Relaxed crystal structures

VOF2 (Cmcm), relaxed in r2SCAN+U+rVV10:
{"group": "Cmcm", "cell": {"a": 3.786, "b": 13.024, "c": 3.814}, "sites": [["V", "4c", 0, 0.1143, 0.25], ["O", "4c", 0, 0.2339, 0.25], ["F", "4c", 0, 0.5822, 0.25], ["F", "4c", 0, 0.9297, 0.25]]}

V2B2N2(BF4)F3 (P312), relaxed in r2SCAN+U+rVV10:
{"group": "P312", "cell": {"a": 4.997, "c": 16.589}, "sites": [["B", "1a", 0, 0, 0], ["B", "3j", 0.4998, 0.5002, 0], ["N", "1e", "2/3", "1/3", 0], ["N", "3j", 0.1666, 0.8334, 0], ["V", "1d", "1/3", "2/3", 0.5], ["V", "1f", "2/3", "1/3", 0.5], ["V", "2g", 0, 0, 0.3511], ["F", "6l", 0.3312, 0.003, 0.4276], ["F", "6l", 0.314, 0.391, 0.2832], ["B", "2h", "1/3", "2/3", 0.2509], ["F", "2h", "1/3", "2/3", 0.1708]]}

V2B2N2(BF4)F3 (P-6c2), relaxed in r2SCAN+U+rVV10:
{"group": "P-6c2", "cell": {"a": 4.997, "c": 33.176}, "sites": [["B", "2b", 0, 0, 0.25], ["B", "6k", 0.4998, 0.5002, 0.25], ["N", "2f", "2/3", "1/3", 0.25], ["N", "6k", 0.1666, 0.8334, 0.25], ["V", "2c", "1/3", "2/3", 0], ["V", "2e", "2/3", "1/3", 0], ["V", "4g", 0, 0, 0.4255], ["F", "12l", 0.3312, 0.003, 0.4638], ["F", "12l", 0.3139, 0.391, 0.3916], ["B", "4h", "1/3", "2/3", 0.3754], ["F", "4h", "1/3", "2/3", 0.3354]]}

VBrF2 (C2/m), relaxed in r2SCAN+U+rVV10:
{"group": "C2/m", "cell": {"a": 11.483, "b": 3.86, "c": 6.496, "beta": 90.5}, "sites": [["V", "2a", 0, 0, 0], ["V", "2c", 0, 0, 0.5], ["Br", "4i", 0.1717, 0, 0.249], ["F", "2b", 0, 0.5, 0], ["F", "2d", 0, 0.5, 0.5], ["F", "4i", 0.0915, 0, 0.748]]}

VClF2 (C2/m), relaxed in r2SCAN+U+rVV10:
{"group": "C2/m", "cell": {"a": 10.896, "b": 3.852, "c": 6.4, "beta": 96.37}, "sites": [["V", "2a", 0, 0, 0], ["V", "2c", 0, 0, 0.5], ["Cl", "4i", 0.1654, 0, 0.2832], ["F", "2b", 0, 0.5, 0], ["F", "2d", 0, 0.5, 0.5], ["F", "4i", 0.1005, 0, 0.7719]]}

V2BrClF4 (P2/m), relaxed in r2SCAN+U+rVV10:
{"group": "P2/m", "cell": {"a": 11.285, "b": 3.856, "c": 6.443, "beta": 92.63}, "sites": [["V", "1a", 0, 0, 0], ["V", "1c", 0, 0, 0.5], ["V", "1e", 0.5, 0.5, 0], ["V", "1h", 0.5, 0.5, 0.5], ["F", "1b", 0, 0.5, 0], ["F", "1f", 0, 0.5, 0.5], ["F", "1d", 0.5, 0, 0], ["F", "1g", 0.5, 0, 0.5], ["Br", "2m", 0.1749, 0, 0.2671], ["F", "2m", 0.0947, 0, 0.7607], ["Cl", "2n", 0.6591, 0.5, 0.2653], ["F", "2n", 0.5951, 0.5, 0.7605]]}

V3BrCl2F6 (C2/m), relaxed in r2SCAN+U+rVV10:
{"group": "C2/m", "cell": {"a": 33.439, "b": 3.855, "c": 6.427, "beta": 93.75}, "sites": [["V", "2a", 0, 0, 0], ["V", "2c", 0, 0, 0.5], ["V", "4i", 0.669, 0, 0.0213], ["V", "4i", 0.6692, 0, 0.522], ["F", "2b", 0, 0.5, 0], ["F", "2d", 0, 0.5, 0.5], ["F", "4i", 0.1689, 0, 0.0214], ["F", "4i", 0.1692, 0, 0.522], ["Br", "4i", 0.0591, 0, 0.2732], ["F", "4i", 0.0321, 0, 0.764], ["Cl", "4i", 0.7227, 0, 0.2914], ["Cl", "4i", 0.6153, 0, 0.7503], ["F", "4i", 0.7015, 0, 0.786], ["F", "4i", 0.6369, 0, 0.2582]]}

V2BrClF4 (P2/m), relaxed in r2SCAN+U+rVV10:
{"group": "P2/m", "cell": {"a": 8.914, "b": 3.846, "c": 9.098, "beta": 90.55}, "sites": [["V", "2m", 0.0036, 0, 0.3018], ["V", "2m", 0.3067, 0, 0.9994], ["Br", "2m", 0.1996, 0, 0.4996], ["Cl", "2m", 0.4932, 0, 0.8189], ["F", "2m", 0.1453, 0, 0.8485], ["F", "2m", 0.1604, 0, 0.1485], ["F", "2n", 0.0048, 0.5, 0.2949], ["F", "2n", 0.3008, 0.5, 0.9981]]}

V2BrClF4 (P21/m), relaxed in r2SCAN+U+rVV10:
{"group": "P2_1/m", "cell": {"a": 11.161, "b": 3.856, "c": 6.449, "beta": 92.74}, "sites": [["V", "2e", 0.2582, 0.25, 0.0305], ["V", "2e", 0.2596, 0.25, 0.528], ["F", "2e", 0.7416, 0.25, 0.9692], ["F", "2e", 0.7384, 0.25, 0.4712], ["Cl", "2e", 0.4197, 0.25, 0.2931], ["F", "2e", 0.3539, 0.25, 0.7915], ["Br", "2e", 0.0823, 0.25, 0.7594], ["F", "2e", 0.162, 0.25, 0.2692]]}
